Relaxed point defects in Ni2Mn3O8 (R-3m)

Each is one defect in a periodic cell, named by the atoms that it adds and removes. Nearby atoms may have rearranged, and its site needn't be the most stable one. Unless it was free, the lattice is the bulk crystal's, which may come from another functional.

One Ni vacancy (Mn18Ni11O48, net moment 54 μB), relaxed in r2SCAN+U:
77
Lattice="8.6501 1.6647 4.8444 5.7667 -6.6589 -4.8444 14.4169 11.653 4.8444" pbc="T T T"
Ni 5.767 -3.348 -2.386
O 10.219 -4.072 -1.041
O 12.89 -4.068 -1.027
O 5.767 -1.796 -0.999
O 2.885 -1.681 -0.965
O 8.648 -1.669 -0.967
O 11.537 -1.696 -0.986
O 14.404 -1.65 -0.96
O 13.08 0.869 -0.998
O 15.749 0.898 -1.008
Mn 10.083 -2.482 -0.001
Mn 12.982 -2.477 0.006
Mn 2.888 0 -0.029
Ni 5.76 -0.002 0.036
Mn 8.64 0.003 -0.007
Ni 11.535 0.006 -0.047
Mn 14.425 0.004 0.019
Ni 17.302 0.003 0.035
Mn 10.093 2.501 0.04
Mn 15.865 2.504 0
Ni 20.186 5.003 0.038
Mn 12.977 2.506 0.058
O 11.533 1.601 0.926
O 2.871 1.659 0.938
O 14.382 -3.225 1.016
O 7.327 -0.89 1.031
O 10.005 -0.869 1.001
O 13.062 -0.875 1.021
O 15.735 -0.916 1.04
O 8.632 1.654 0.963
O 14.447 1.664 0.987
O 5.77 1.805 1.009
O 17.328 1.82 1.021
O 10.148 4.093 0.978
O 12.925 4.104 0.984
O 16.006 4.118 1.013
O 18.709 4.155 0.96
Ni 5.767 3.34 2.375
Ni 17.319 3.335 2.426
Ni 23.049 3.326 2.43
O 18.645 2.53 3.824
O 15.97 2.55 3.808
O 17.319 4.845 3.811
O 23.063 4.852 3.835
O 14.42 4.997 3.846
O 13.08 7.575 3.806
O 15.75 7.565 3.802
O 18.864 7.559 3.842
O 21.512 7.559 3.844
O 14.431 9.901 3.825
O 10.043 2.473 3.929
O 12.888 2.513 3.877
O 11.505 4.916 3.881
O 20.193 4.978 3.924
O 25.957 5.01 3.863
Mn 12.944 4.144 4.777
Mn 10.102 4.164 4.814
Mn 15.848 4.158 4.826
Mn 14.412 6.65 4.819
Ni 17.304 6.654 4.809
Ni 23.073 6.663 4.823
Mn 25.957 6.681 4.818
Mn 12.988 9.159 4.819
Mn 15.865 9.152 4.84
Mn 20.186 6.623 4.924
Mn 18.744 9.144 4.862
Mn 21.616 9.145 4.858
O 13.099 5.767 5.85
O 15.746 5.766 5.838
O 14.41 8.325 5.793
O 20.187 8.332 5.844
O 25.95 8.335 5.799
O 17.285 8.446 5.873
O 23.089 8.458 5.868
O 15.927 10.75 5.86
O 18.603 10.757 5.882
Ni 23.078 10.004 7.26
